Relaxed structures from a DFT study of AlCl3 adsorbed on α-quartz SiO2(10-10) with 7.6 vicinal silanols per nm²

They can include metastable forms and reference structures, such as a clean host or a free molecule. Learned potentials proposed many of the starting structures, and made any amorphous part.

A slab (AlCl3H20O70Si30), relaxed in r2SCAN+rVV10 with the first 50 atoms held:
124
Lattice="11.1211 0 0 0.9374 11.7659 0 0 0 30" pbc="T T F"
O 2.27 1.44 5
O 9.13 3.794 5
O 4.869 6.147 5
O 11.729 8.5 5
O 7.468 10.853 5
H 1.326 1.627 5.058
H 8.186 3.98 5.058
H 3.925 6.333 5.058
H 10.785 8.686 5.058
H 6.524 11.04 5.058
H 9.507 0.821 5.15
H 5.245 3.174 5.15
H 0.985 5.527 5.15
H 7.845 7.88 5.15
H 3.584 10.234 5.15
O 10.154 1.363 5.607
O 5.894 3.716 5.607
O 1.633 6.069 5.607
O 8.493 8.422 5.607
O 4.232 10.776 5.607
Si 2.844 0.477 6.166
Si 9.704 2.83 6.166
Si 5.443 5.183 6.166
Si 1.182 7.536 6.166
Si 8.042 9.889 6.166
O 4.239 1.069 6.729
O 11.099 3.422 6.729
O 6.838 5.776 6.729
O 2.577 8.129 6.729
O 9.437 10.482 6.729
O 1.736 0.404 7.335
O 8.596 2.757 7.335
O 4.335 5.111 7.335
O 11.195 7.464 7.335
O 6.935 9.817 7.335
O 6.589 1.14 7.897
O 2.328 3.493 7.897
O 9.188 5.846 7.897
O 4.928 8.199 7.897
O 11.788 10.553 7.897
Si 5.005 1.33 8.123
Si 0.744 3.684 8.123
Si 7.604 6.037 8.123
Si 3.343 8.39 8.123
Si 10.203 10.743 8.123
Si 8.002 1.723 8.425
Si 3.741 4.076 8.425
Si 10.601 6.429 8.425
Si 6.34 8.782 8.425
Si 2.079 11.135 8.425
O 9.003 0.481 8.651
O 4.745 2.836 8.651
O 0.482 5.189 8.655
O 7.345 7.543 8.651
O 3.084 9.895 8.654
O 4.45 0.275 9.207
O 11.297 2.63 9.207
O 7.072 4.995 9.243
O 2.759 7.332 9.19
O 9.661 9.699 9.231
O 0.936 0.149 9.817
O 7.81 2.509 9.82
O 3.539 4.86 9.815
O 10.392 7.215 9.821
O 6.152 9.567 9.819
Si 0.62 1.628 10.389
Si 7.505 3.98 10.424
Si 3.207 6.339 10.375
Si 10.112 8.695 10.407
Si 5.843 11.05 10.389
O 4.547 6.943 11.046
O 1.963 2.208 11.071
O 8.858 4.537 11.128
O 11.456 9.249 11.111
O 7.2 11.622 11.067
O 10.523 1.512 11.438
O 1.99 6.236 11.422
O 4.629 10.962 11.438
O 6.294 3.861 11.48
O 8.875 8.606 11.459
O 4.321 2.256 12.246
O 6.888 6.955 12.221
O 11.191 4.685 12.347
O 2.691 9.39 12.299
O 9.523 11.711 12.326
Si 2.748 2.525 12.445
Si 5.307 7.242 12.433
Si 7.004 0.188 12.459
Si 9.606 4.895 12.513
Si 1.103 9.601 12.491
Si 8.31 7.61 12.586
Si 10.031 0.6 12.685
Si 5.736 2.934 12.693
Si 1.535 5.305 12.67
Si 4.138 10.025 12.666
O 2.553 4.071 12.848
O 5.171 8.794 12.843
O 6.747 1.691 12.94
O 9.362 6.45 12.91
O 11.985 11.134 12.919
O 2.205 1.554 13.645
O 4.756 6.283 13.625
O 11.683 8.585 13.642
O 7.404 10.898 13.614
O 9.045 3.945 13.711
H 7.847 9.52 13.803
O 10.103 1.468 14.037
H 1.31 1.681 13.99
H 9.672 2.347 14.042
H 5.35 4.67 14.044
O 1.673 6.162 14.03
H 3.852 6.395 13.961
H 1.255 7.047 14.019
O 8.158 8.539 13.959
O 4.234 10.865 14.037
H 3.826 11.754 14.035
O 5.664 3.748 14.068
H 6.554 11.036 14.063
H 8.521 4.379 14.404
H 11.224 8.876 14.449
Cl 7.662 6.04 15.814
Al 8.167 8.107 15.761
Cl 10.158 8.551 16.374
Cl 6.695 9.382 16.548

A slab (AlCl3H20O70Si30), relaxed in r2SCAN+rVV10 with the first 50 atoms held:
124
Lattice="11.1211 0 0 0.9374 11.7659 0 0 0 30" pbc="T T F"
O 2.27 1.44 5
O 9.13 3.794 5
O 4.869 6.147 5
O 11.729 8.5 5
O 7.468 10.853 5
H 1.326 1.627 5.058
H 8.186 3.98 5.058
H 3.925 6.333 5.058
H 10.785 8.686 5.058
H 6.524 11.04 5.058
H 9.507 0.821 5.15
H 5.245 3.174 5.15
H 0.985 5.527 5.15
H 7.845 7.88 5.15
H 3.584 10.234 5.15
O 10.154 1.363 5.607
O 5.894 3.716 5.607
O 1.633 6.069 5.607
O 8.493 8.422 5.607
O 4.232 10.776 5.607
Si 2.844 0.477 6.166
Si 9.704 2.83 6.166
Si 5.443 5.183 6.166
Si 1.182 7.536 6.166
Si 8.042 9.889 6.166
O 4.239 1.069 6.729
O 11.099 3.422 6.729
O 6.838 5.776 6.729
O 2.577 8.129 6.729
O 9.437 10.482 6.729
O 1.736 0.404 7.335
O 8.596 2.757 7.335
O 4.335 5.111 7.335
O 11.195 7.464 7.335
O 6.935 9.817 7.335
O 6.589 1.14 7.897
O 2.328 3.493 7.897
O 9.188 5.846 7.897
O 4.928 8.199 7.897
O 11.788 10.553 7.897
Si 5.005 1.33 8.123
Si 0.744 3.684 8.123
Si 7.604 6.037 8.123
Si 3.343 8.39 8.123
Si 10.203 10.743 8.123
Si 8.002 1.723 8.425
Si 3.741 4.076 8.425
Si 10.601 6.429 8.425
Si 6.34 8.782 8.425
Si 2.079 11.135 8.425
O 9.003 0.481 8.651
O 4.745 2.836 8.651
O 0.482 5.189 8.655
O 7.345 7.543 8.651
O 3.084 9.895 8.654
O 4.451 0.276 9.207
O 11.297 2.63 9.207
O 7.072 4.995 9.242
O 2.759 7.332 9.191
O 9.661 9.699 9.232
O 0.936 0.149 9.817
O 7.81 2.509 9.82
O 3.539 4.86 9.816
O 10.392 7.215 9.821
O 6.152 9.568 9.819
Si 0.621 1.628 10.389
Si 7.505 3.98 10.424
Si 3.209 6.339 10.375
Si 10.113 8.695 10.407
Si 5.842 11.049 10.389
O 4.55 6.944 11.044
O 1.964 2.209 11.069
O 8.86 4.537 11.126
O 11.459 9.249 11.108
O 7.198 11.621 11.071
O 10.525 1.513 11.438
O 1.994 6.237 11.424
O 4.626 10.96 11.436
O 6.296 3.861 11.482
O 8.878 8.606 11.461
O 4.322 2.256 12.244
O 6.891 6.957 12.222
O 11.193 4.684 12.342
O 2.691 9.387 12.302
O 9.524 11.712 12.325
Si 2.749 2.525 12.444
Si 5.309 7.243 12.432
Si 7.005 0.187 12.461
Si 9.608 4.894 12.511
Si 1.104 9.6 12.49
Si 8.314 7.61 12.588
Si 10.033 0.6 12.684
Si 5.737 2.933 12.693
Si 1.536 5.304 12.67
Si 4.138 10.025 12.666
O 2.554 4.071 12.849
O 5.173 8.795 12.843
O 6.747 1.69 12.943
O 9.365 6.448 12.91
O 11.986 11.133 12.917
O 2.205 1.553 13.642
O 4.756 6.282 13.622
O 11.678 8.584 13.638
O 7.41 10.896 13.618
O 9.049 3.944 13.709
H 7.854 9.517 13.808
O 10.107 1.467 14.037
H 1.31 1.68 13.988
H 9.677 2.346 14.042
H 5.349 4.67 14.043
O 1.67 6.16 14.03
H 3.853 6.395 13.958
H 1.25 7.045 14.019
O 8.164 8.536 13.963
O 4.234 10.864 14.037
H 3.825 11.753 14.035
O 5.661 3.747 14.068
H 6.563 11.036 14.072
H 8.527 4.378 14.403
H 11.228 8.876 14.449
Cl 7.669 6.037 15.817
Al 8.18 8.102 15.764
Cl 10.174 8.538 16.376
Cl 6.718 9.385 16.56

A slab (AlCl3H20O70Si30), relaxed in r2SCAN+rVV10 with the first 50 atoms held:
124
Lattice="11.1211 0 0 0.9374 11.7659 0 0 0 30" pbc="T T F"
O 2.27 1.44 5
O 9.13 3.794 5
O 4.869 6.147 5
O 11.729 8.5 5
O 7.468 10.853 5
H 1.326 1.627 5.058
H 8.186 3.98 5.058
H 3.925 6.333 5.058
H 10.785 8.686 5.058
H 6.524 11.04 5.058
H 9.507 0.821 5.15
H 5.245 3.174 5.15
H 0.985 5.527 5.15
H 7.845 7.88 5.15
H 3.584 10.234 5.15
O 10.154 1.363 5.607
O 5.894 3.716 5.607
O 1.633 6.069 5.607
O 8.493 8.422 5.607
O 4.232 10.776 5.607
Si 2.844 0.477 6.166
Si 9.704 2.83 6.166
Si 5.443 5.183 6.166
Si 1.182 7.536 6.166
Si 8.042 9.889 6.166
O 4.239 1.069 6.729
O 11.099 3.422 6.729
O 6.838 5.776 6.729
O 2.577 8.129 6.729
O 9.437 10.482 6.729
O 1.736 0.404 7.335
O 8.596 2.757 7.335
O 4.335 5.111 7.335
O 11.195 7.464 7.335
O 6.935 9.817 7.335
O 6.589 1.14 7.897
O 2.328 3.493 7.897
O 9.188 5.846 7.897
O 4.928 8.199 7.897
O 11.788 10.553 7.897
Si 5.005 1.33 8.123
Si 0.744 3.684 8.123
Si 7.604 6.037 8.123
Si 3.343 8.39 8.123
Si 10.203 10.743 8.123
Si 8.002 1.723 8.425
Si 3.741 4.076 8.425
Si 10.601 6.429 8.425
Si 6.34 8.782 8.425
Si 2.079 11.135 8.425
O 9.004 0.482 8.655
O 4.745 2.836 8.65
O 0.485 5.189 8.653
O 7.342 7.541 8.651
O 3.083 9.895 8.652
O 4.473 0.289 9.242
O 11.28 2.626 9.191
O 7.063 4.994 9.233
O 2.788 7.335 9.206
O 9.636 9.689 9.207
O 0.94 0.153 9.816
O 7.794 2.509 9.821
O 3.554 4.861 9.819
O 10.395 7.208 9.817
O 6.149 9.569 9.82
Si 0.609 1.633 10.375
Si 7.515 3.989 10.408
Si 3.244 6.343 10.388
Si 10.08 8.687 10.39
Si 5.843 11.039 10.424
O 1.95 2.238 11.043
O 8.859 4.54 11.113
O 4.599 6.917 11.067
O 11.423 9.268 11.071
O 7.197 11.597 11.128
O 10.515 1.53 11.424
O 2.028 6.253 11.435
O 8.862 8.571 11.439
O 6.277 3.9 11.46
O 4.632 10.921 11.48
O 4.291 2.247 12.219
O 2.66 9.315 12.247
O 11.214 4.683 12.306
O 6.924 7.003 12.325
O 9.531 11.745 12.345
Si 2.71 2.535 12.43
Si 1.087 9.584 12.446
Si 7.008 0.189 12.512
Si 9.626 4.894 12.494
Si 5.342 7.247 12.459
Si 5.712 2.903 12.586
Si 10.058 0.598 12.671
Si 1.542 5.318 12.666
Si 8.369 7.659 12.685
Si 4.076 9.993 12.693
O 2.575 4.087 12.84
O 0.891 11.13 12.85
O 6.764 1.743 12.91
O 9.387 6.428 12.919
O 5.087 8.751 12.939
O 2.158 1.576 13.622
O 9.083 3.88 13.646
O 4.805 6.192 13.614
O 11.666 8.611 13.645
O 7.385 11.005 13.711
H 5.248 4.812 13.802
O 10.193 1.454 14.031
H 1.256 1.691 13.96
H 9.774 2.34 14.02
O 5.557 3.831 13.959
O 1.646 6.16 14.036
H 1.236 7.048 14.036
O 8.44 8.527 14.038
H 10.772 8.738 13.992
H 8.009 9.405 14.042
H 3.69 11.729 14.045
H 3.951 6.327 14.057
O 4.003 10.806 14.068
H 6.862 11.439 14.404
H 8.626 4.172 14.453
Cl 5.072 1.332 15.82
Al 5.566 3.402 15.762
Cl 7.554 3.859 16.377
Cl 4.087 4.67 16.547

A slab (AlCl3H20O70Si30), relaxed in r2SCAN+rVV10 with the first 50 atoms held:
124
Lattice="11.1211 0 0 0.9374 11.7659 0 0 0 30" pbc="T T F"
O 2.27 1.44 5
O 9.13 3.794 5
O 4.869 6.147 5
O 11.729 8.5 5
O 7.468 10.853 5
H 1.326 1.627 5.058
H 8.186 3.98 5.058
H 3.925 6.333 5.058
H 10.785 8.686 5.058
H 6.524 11.04 5.058
H 9.507 0.821 5.15
H 5.245 3.174 5.15
H 0.985 5.527 5.15
H 7.845 7.88 5.15
H 3.584 10.234 5.15
O 10.154 1.363 5.607
O 5.894 3.716 5.607
O 1.633 6.069 5.607
O 8.493 8.422 5.607
O 4.232 10.776 5.607
Si 2.844 0.477 6.166
Si 9.704 2.83 6.166
Si 5.443 5.183 6.166
Si 1.182 7.536 6.166
Si 8.042 9.889 6.166
O 4.239 1.069 6.729
O 11.099 3.422 6.729
O 6.838 5.776 6.729
O 2.577 8.129 6.729
O 9.437 10.482 6.729
O 1.736 0.404 7.335
O 8.596 2.757 7.335
O 4.335 5.111 7.335
O 11.195 7.464 7.335
O 6.935 9.817 7.335
O 6.589 1.14 7.897
O 2.328 3.493 7.897
O 9.188 5.846 7.897
O 4.928 8.199 7.897
O 11.788 10.553 7.897
Si 5.005 1.33 8.123
Si 0.744 3.684 8.123
Si 7.604 6.037 8.123
Si 3.343 8.39 8.123
Si 10.203 10.743 8.123
Si 8.002 1.723 8.425
Si 3.741 4.076 8.425
Si 10.601 6.429 8.425
Si 6.34 8.782 8.425
Si 2.079 11.135 8.425
O 9.004 0.482 8.655
O 4.745 2.836 8.651
O 0.485 5.189 8.653
O 7.342 7.541 8.652
O 3.083 9.895 8.652
O 4.473 0.289 9.243
O 11.28 2.626 9.19
O 7.06 4.993 9.231
O 2.788 7.335 9.207
O 9.636 9.689 9.207
O 0.939 0.154 9.815
O 7.793 2.509 9.821
O 3.553 4.861 9.819
O 10.395 7.208 9.817
O 6.148 9.568 9.82
Si 0.608 1.633 10.375
Si 7.513 3.989 10.406
Si 3.245 6.344 10.389
Si 10.081 8.687 10.389
Si 5.844 11.039 10.424
O 1.949 2.237 11.044
O 8.857 4.544 11.11
O 4.602 6.916 11.066
O 11.426 9.268 11.069
O 7.197 11.595 11.128
O 10.514 1.53 11.423
O 2.032 6.256 11.439
O 8.865 8.573 11.44
O 6.276 3.899 11.458
O 4.632 10.92 11.48
O 4.289 2.248 12.221
O 2.66 9.315 12.248
O 11.213 4.683 12.294
O 6.926 7.005 12.323
O 9.531 11.745 12.345
Si 2.708 2.535 12.432
Si 1.087 9.584 12.444
Si 7.008 0.188 12.512
Si 9.626 4.894 12.49
Si 5.344 7.247 12.458
Si 5.711 2.903 12.586
Si 10.058 0.598 12.67
Si 1.539 5.318 12.665
Si 8.371 7.659 12.685
Si 4.076 9.993 12.694
O 2.571 4.087 12.843
O 0.892 11.131 12.847
O 6.763 1.743 12.909
O 9.388 6.427 12.919
O 5.087 8.751 12.94
O 2.155 1.575 13.623
O 9.086 3.878 13.641
O 4.808 6.191 13.613
O 11.663 8.614 13.644
O 7.385 11.005 13.711
H 5.25 4.812 13.802
O 10.196 1.454 14.03
H 1.252 1.687 13.958
H 9.777 2.34 14.019
O 5.559 3.831 13.959
O 1.629 6.156 14.037
H 1.222 7.046 14.035
O 8.442 8.526 14.038
H 10.768 8.742 13.989
H 8.011 9.405 14.043
H 3.69 11.729 14.044
H 3.961 6.332 14.067
O 4.005 10.807 14.068
H 8.625 4.168 14.447
H 6.86 11.439 14.403
Cl 5.057 1.332 15.811
Al 5.566 3.398 15.76
Cl 7.559 3.836 16.374
Cl 4.097 4.677 16.547

A slab (H20O70Si30), relaxed in r2SCAN+rVV10 with the first 50 atoms held:
120
Lattice="11.1211 0 0 0.9374 11.7659 0 0 0 26" pbc="T T F"
O 2.27 1.44 5
O 9.13 3.794 5
O 4.869 6.147 5
O 11.729 8.5 5
O 7.468 10.853 5
H 1.326 1.627 5.058
H 8.186 3.98 5.058
H 3.925 6.333 5.058
H 10.785 8.686 5.058
H 6.524 11.04 5.058
H 9.507 0.821 5.15
H 5.245 3.174 5.15
H 0.985 5.527 5.15
H 7.845 7.88 5.15
H 3.584 10.234 5.15
O 10.154 1.363 5.607
O 5.894 3.716 5.607
O 1.633 6.069 5.607
O 8.493 8.422 5.607
O 4.232 10.776 5.607
Si 2.844 0.477 6.166
Si 9.704 2.83 6.166
Si 5.443 5.183 6.166
Si 1.182 7.536 6.166
Si 8.042 9.889 6.166
O 4.239 1.069 6.729
O 11.099 3.422 6.729
O 6.838 5.776 6.729
O 2.577 8.129 6.729
O 9.437 10.482 6.729
O 1.736 0.404 7.335
O 8.596 2.757 7.335
O 4.335 5.111 7.335
O 11.195 7.464 7.335
O 6.935 9.817 7.335
O 6.589 1.14 7.897
O 2.328 3.493 7.897
O 9.188 5.846 7.897
O 4.928 8.199 7.897
O 11.788 10.553 7.897
Si 5.005 1.33 8.123
Si 0.744 3.684 8.123
Si 7.604 6.037 8.123
Si 3.343 8.39 8.123
Si 10.203 10.743 8.123
Si 8.002 1.723 8.425
Si 3.741 4.076 8.425
Si 10.601 6.429 8.425
Si 6.34 8.782 8.425
Si 2.079 11.135 8.425
O 9.005 0.482 8.652
O 4.744 2.835 8.651
O 0.483 5.189 8.651
O 7.344 7.542 8.652
O 3.082 9.895 8.652
O 4.449 0.283 9.219
O 11.309 2.637 9.218
O 7.047 4.99 9.218
O 2.787 7.342 9.218
O 9.646 9.695 9.218
O 0.941 0.154 9.817
O 7.802 2.509 9.817
O 3.542 4.861 9.817
O 10.4 7.214 9.817
O 6.141 9.568 9.817
Si 0.599 1.623 10.401
Si 7.46 3.977 10.402
Si 3.2 6.329 10.402
Si 10.058 8.682 10.402
Si 5.799 11.036 10.402
O 1.92 2.195 11.143
O 8.782 4.55 11.142
O 4.52 6.903 11.144
O 11.379 9.256 11.143
O 7.119 11.609 11.145
O 10.458 1.497 11.399
O 6.199 3.853 11.401
O 1.937 6.203 11.399
O 8.797 8.557 11.401
O 4.537 10.91 11.399
O 4.274 2.294 12.383
O 11.134 4.647 12.388
O 6.872 7.001 12.386
O 2.612 9.352 12.384
O 9.472 11.707 12.389
Si 6.948 0.195 12.521
Si 2.688 2.546 12.52
Si 9.548 4.901 12.52
Si 5.285 7.254 12.521
Si 1.026 9.606 12.519
Si 9.989 0.61 12.672
Si 5.726 2.964 12.672
Si 1.467 5.316 12.672
Si 8.325 7.67 12.673
Si 4.064 10.023 12.672
O 6.763 1.75 12.893
O 2.503 4.101 12.893
O 9.362 6.455 12.894
O 5.101 8.808 12.895
O 11.963 11.161 12.892
O 2.134 1.594 13.728
O 8.995 3.946 13.727
O 4.73 6.301 13.728
O 11.593 8.653 13.727
O 7.334 11.008 13.731
H 2.825 0.029 14.018
O 10.123 1.501 14.012
H 1.202 1.657 13.99
H 9.69 2.379 14.017
O 5.853 3.854 14.013
H 8.064 4.015 13.994
H 5.423 4.734 14.019
O 1.599 6.208 14.011
H 3.799 6.365 13.992
H 1.168 7.087 14.016
O 8.456 8.561 14.012
H 10.661 8.717 13.988
H 8.024 9.44 14.018
O 4.191 10.914 14.012
H 6.403 11.076 13.995
